Relaxed structures: R-3m TlBiS2(10-14) on F-43m YNiSb(110)

3 cells of TlBiS2(10-14) on 4 of YNiSb(110), with [20-2-1] along [1-10]; the film is strained by +2.6% and +2.1% in the plane and −0.5% along its normal. The learned potential PET-MAD placed the film on the substrate, for up to three pairs of terminations. DFT then relaxed up to 6 Å on each side of the interface, with the rest of the substrate held and the rest of the film rigid, and the same atoms of each slab alone.

The interface (24 Bi, 40 Ni, 48 S, 40 Sb, 24 Tl and 40 Y atoms), relaxed in r2SCAN+rVV10:
216
Lattice="8.9265 0 0 0 12.624 0 0 0 57.6" pbc="T T F"
Sb 2.232 0.065 6.657
Sb 6.695 0.065 6.657
Y 2.229 3.201 6.718
Y 6.692 3.201 6.718
Sb 2.232 6.377 6.657
Sb 6.695 6.377 6.657
Y 2.229 9.513 6.718
Y 6.692 9.513 6.718
Ni 4.46 1.512 6.908
Ni 8.923 1.512 6.908
Ni 4.46 7.824 6.908
Ni 8.923 7.824 6.908
Sb 4.461 3.168 8.943
Sb 8.924 3.168 8.943
Sb 4.461 9.48 8.943
Sb 8.924 9.48 8.943
Ni 2.231 4.711 8.96
Ni 6.695 4.711 8.96
Y 0.001 6.306 8.966
Y 4.464 6.306 8.966
Ni 2.231 11.023 8.96
Ni 6.695 11.023 8.96
Y 0.001 12.618 8.966
Y 4.464 12.618 8.966
Sb 2.232 0 11.193
Sb 6.695 0 11.193
Ni 0 1.578 11.193
Ni 4.463 1.578 11.193
Y 2.232 3.156 11.193
Y 6.695 3.156 11.193
Sb 2.232 6.312 11.193
Sb 6.695 6.312 11.193
Ni 0 7.89 11.193
Ni 4.463 7.89 11.193
Y 2.232 9.468 11.193
Y 6.695 9.468 11.193
Y 0 0 13.424
Y 4.463 0 13.424
Sb 0 3.156 13.424
Sb 4.463 3.156 13.424
Ni 2.232 4.734 13.424
Ni 6.695 4.734 13.424
Y 0 6.312 13.424
Y 4.463 6.312 13.424
Sb 0 9.468 13.424
Sb 4.463 9.468 13.424
Ni 2.232 11.046 13.424
Ni 6.695 11.046 13.424
Sb 2.232 0 15.656
Sb 6.695 0 15.656
Ni 0 1.578 15.656
Ni 4.463 1.578 15.656
Y 2.232 3.156 15.656
Y 6.695 3.156 15.656
Sb 2.232 6.312 15.656
Sb 6.695 6.312 15.656
Ni 0 7.89 15.656
Ni 4.463 7.89 15.656
Y 2.232 9.468 15.656
Y 6.695 9.468 15.656
Y 0 0 17.887
Y 4.463 0 17.887
Sb 0 3.156 17.887
Sb 4.463 3.156 17.887
Ni 2.232 4.734 17.887
Ni 6.695 4.734 17.887
Y 0 6.312 17.887
Y 4.463 6.312 17.887
Sb 0 9.468 17.887
Sb 4.463 9.468 17.887
Ni 2.232 11.046 17.887
Ni 6.695 11.046 17.887
Sb 2.232 0 20.119
Sb 6.695 0 20.119
Ni 0 1.578 20.119
Ni 4.463 1.578 20.119
Y 2.232 3.156 20.119
Y 6.695 3.156 20.119
Sb 2.232 6.312 20.119
Sb 6.695 6.312 20.119
Ni 0 7.89 20.119
Ni 4.463 7.89 20.119
Y 2.232 9.468 20.119
Y 6.695 9.468 20.119
Sb 0.001 3.162 22.316
Sb 4.459 3.157 22.316
Ni 2.229 4.744 22.339
Ni 6.694 4.749 22.329
Y 0 12.616 22.349
Y 4.462 6.322 22.356
Y 8.925 6.328 22.369
Sb 0 9.47 22.37
Sb 4.462 9.464 22.359
Ni 2.234 11.042 22.358
Ni 6.691 11.043 22.36
Y 4.462 12.614 22.353
Y 2.232 3.132 24.515
Y 6.689 3.136 24.489
Ni 4.463 1.564 24.572
Ni 8.922 1.577 24.552
Sb 2.245 6.298 24.598
Sb 6.676 6.294 24.599
Ni 0.002 7.878 24.64
Ni 4.459 7.851 24.616
Y 6.678 9.447 24.627
Y 2.246 9.46 24.631
Sb 2.228 12.618 24.581
Sb 6.695 12.609 24.581
Sb 8.859 3.248 26.693
Sb 4.524 3.26 26.701
Ni 2.229 4.637 26.729
Ni 2.204 11.107 26.742
Ni 6.686 4.694 26.758
Sb 0.003 9.605 26.836
Ni 6.717 11.062 26.765
Y 4.486 0.108 26.907
Y 8.9 0.139 26.885
Y 8.912 6.389 26.881
Sb 4.457 9.589 26.867
Y 4.467 6.459 26.977
S 2.213 0.13 28.448
S 6.709 0.086 28.453
S 6.703 6.188 28.524
S 2.226 6.051 28.562
Bi 2.24 2.923 28.701
Tl 6.712 3.133 29.284
Bi 0.107 7.92 29.703
Tl 4.428 8.053 29.908
S 1.861 9.767 30.214
Tl 4.588 11.475 30.223
S 7.084 9.66 30.288
Bi 8.887 11.612 30.315
Tl 2.646 5.346 32.928
Tl 2.745 1.127 33.011
S 0.023 3.257 33.005
S 0.023 7.336 33.013
S 0.052 11.653 32.992
Bi 7.056 1.282 33.139
Tl 2.537 9.45 33.11
Bi 7.024 9.436 33.106
S 5.051 3.18 33.201
Bi 7.153 5.333 33.165
S 5.089 7.436 33.181
S 5.084 11.629 33.206
S 7.016 1.123 35.842
S 7.016 5.331 35.842
S 7.016 9.539 35.842
Tl 0.607 3.225 35.986
Bi 5.073 3.219 35.981
Tl 0.607 7.433 35.986
Bi 5.073 7.427 35.981
Tl 0.607 11.641 35.986
Bi 5.073 11.635 35.981
S 3.13 1.106 36.119
S 3.13 5.314 36.119
S 3.13 9.522 36.119
S 5.053 3.227 38.813
S 5.053 7.435 38.813
S 5.053 11.643 38.813
Bi 3.11 1.115 38.953
Tl 7.57 1.121 38.958
Bi 3.11 5.323 38.953
Tl 7.57 5.329 38.958
Bi 3.11 9.531 38.953
Tl 7.57 9.537 38.958
S 1.167 3.21 39.09
S 1.167 7.418 39.09
S 1.167 11.626 39.09
S 3.09 1.123 41.785
S 3.09 5.331 41.785
S 3.09 9.539 41.785
Bi 1.147 3.219 41.924
Tl 5.607 3.225 41.929
Bi 1.147 7.427 41.924
Tl 5.607 7.433 41.929
Bi 1.147 11.635 41.924
Tl 5.607 11.641 41.929
S 8.13 1.106 42.062
S 8.13 5.314 42.062
S 8.13 9.522 42.062
S 1.127 3.227 44.757
S 1.127 7.435 44.757
S 1.127 11.643 44.757
Tl 3.644 1.121 44.901
Bi 8.11 1.115 44.896
Tl 3.644 5.329 44.901
Bi 8.11 5.323 44.896
Tl 3.644 9.537 44.901
Bi 8.11 9.531 44.896
S 6.167 3.21 45.034
S 6.167 7.418 45.034
S 6.167 11.626 45.034
S 8.196 1.107 47.832
S 8.196 5.315 47.832
S 8.196 9.523 47.832
Tl 1.774 3.212 47.919
Tl 1.774 7.42 47.919
Tl 1.774 11.628 47.919
Bi 6.319 3.216 48.02
Bi 6.319 7.424 48.02
Bi 6.319 11.632 48.02
S 4.287 1.107 48.159
S 4.287 5.315 48.159
S 4.287 9.523 48.159
Bi 4.135 1.118 50.74
S 6.295 3.209 50.684
Bi 4.135 5.326 50.74
S 6.295 7.417 50.684
Bi 4.135 9.534 50.74
S 6.295 11.625 50.684
Tl 8.587 1.108 50.947
S 2.385 3.212 50.859
Tl 8.587 5.316 50.947
S 2.385 7.42 50.859
Tl 8.587 9.524 50.947
S 2.385 11.628 50.859

The strained slab of R-3m TlBiS2(10-14) alone (24 Bi, 48 S and 24 Tl atoms), relaxed in r2SCAN+rVV10:
96
Lattice="8.9265 0 0 0 12.624 0 0 0 34.56" pbc="T T F"
Tl 4.635 3.251 6.824
Tl 4.635 7.459 6.824
Tl 4.635 11.667 6.824
S 1.897 1.148 6.907
S 1.897 5.356 6.907
S 1.897 9.564 6.907
S 6.918 1.148 7.05
Bi 0.137 3.252 7.011
S 6.918 5.356 7.05
Bi 0.137 7.46 7.011
Bi 0.137 11.668 7.011
S 6.919 9.564 7.05
S 8.9 3.252 9.608
S 8.9 7.46 9.608
S 8.9 11.668 9.608
Bi 6.885 1.151 9.722
Bi 6.886 5.359 9.722
Bi 6.886 9.567 9.723
Tl 2.503 1.149 9.831
Tl 2.503 5.357 9.831
Tl 2.503 9.565 9.831
S 4.983 3.252 9.893
S 4.983 7.46 9.893
S 4.983 11.668 9.893
S 7.028 1.157 12.684
S 7.028 5.365 12.684
S 7.028 9.573 12.684
Tl 0.619 3.259 12.828
Bi 5.085 3.253 12.823
Tl 0.619 7.467 12.828
Bi 5.085 7.461 12.823
Tl 0.619 11.675 12.828
Bi 5.085 11.669 12.823
S 3.142 1.14 12.961
S 3.142 5.348 12.961
S 3.142 9.556 12.961
S 5.065 3.261 15.655
S 5.065 7.469 15.655
S 5.065 11.677 15.655
Bi 3.122 1.149 15.795
Tl 7.582 1.155 15.8
Bi 3.122 5.357 15.795
Tl 7.582 5.363 15.8
Bi 3.122 9.565 15.795
Tl 7.582 9.571 15.8
S 1.179 3.244 15.932
S 1.179 7.452 15.932
S 1.179 11.66 15.932
S 3.102 1.157 18.627
S 3.102 5.365 18.627
S 3.102 9.573 18.627
Bi 1.159 3.253 18.767
Tl 5.619 3.259 18.772
Bi 1.159 7.461 18.767
Tl 5.619 7.467 18.772
Bi 1.159 11.669 18.767
Tl 5.619 11.675 18.772
S 8.143 1.14 18.904
S 8.143 5.348 18.904
S 8.143 9.556 18.904
S 1.139 3.261 21.599
S 1.139 7.469 21.599
S 1.139 11.677 21.599
Bi 8.122 1.149 21.738
Tl 3.656 1.155 21.743
Tl 3.656 5.363 21.743
Bi 8.122 5.357 21.738
Tl 3.656 9.571 21.743
Bi 8.122 9.565 21.738
S 6.179 3.244 21.876
S 6.179 7.452 21.876
S 6.179 11.66 21.876
S 8.208 1.141 24.675
S 8.208 5.349 24.675
S 8.208 9.557 24.675
Tl 1.786 3.246 24.762
Tl 1.786 7.454 24.762
Tl 1.786 11.662 24.762
Bi 6.331 3.25 24.862
Bi 6.331 7.458 24.862
Bi 6.331 11.666 24.862
S 4.299 1.141 25.001
S 4.299 5.349 25.001
S 4.299 9.557 25.001
S 6.307 3.243 27.526
S 6.307 7.451 27.526
S 6.307 11.659 27.526
Bi 4.147 1.152 27.582
Bi 4.147 5.36 27.582
Bi 4.147 9.568 27.582
S 2.397 3.246 27.701
S 2.397 7.454 27.701
S 2.397 11.662 27.701
Tl 8.599 1.142 27.789
Tl 8.599 5.35 27.789
Tl 8.599 9.558 27.789
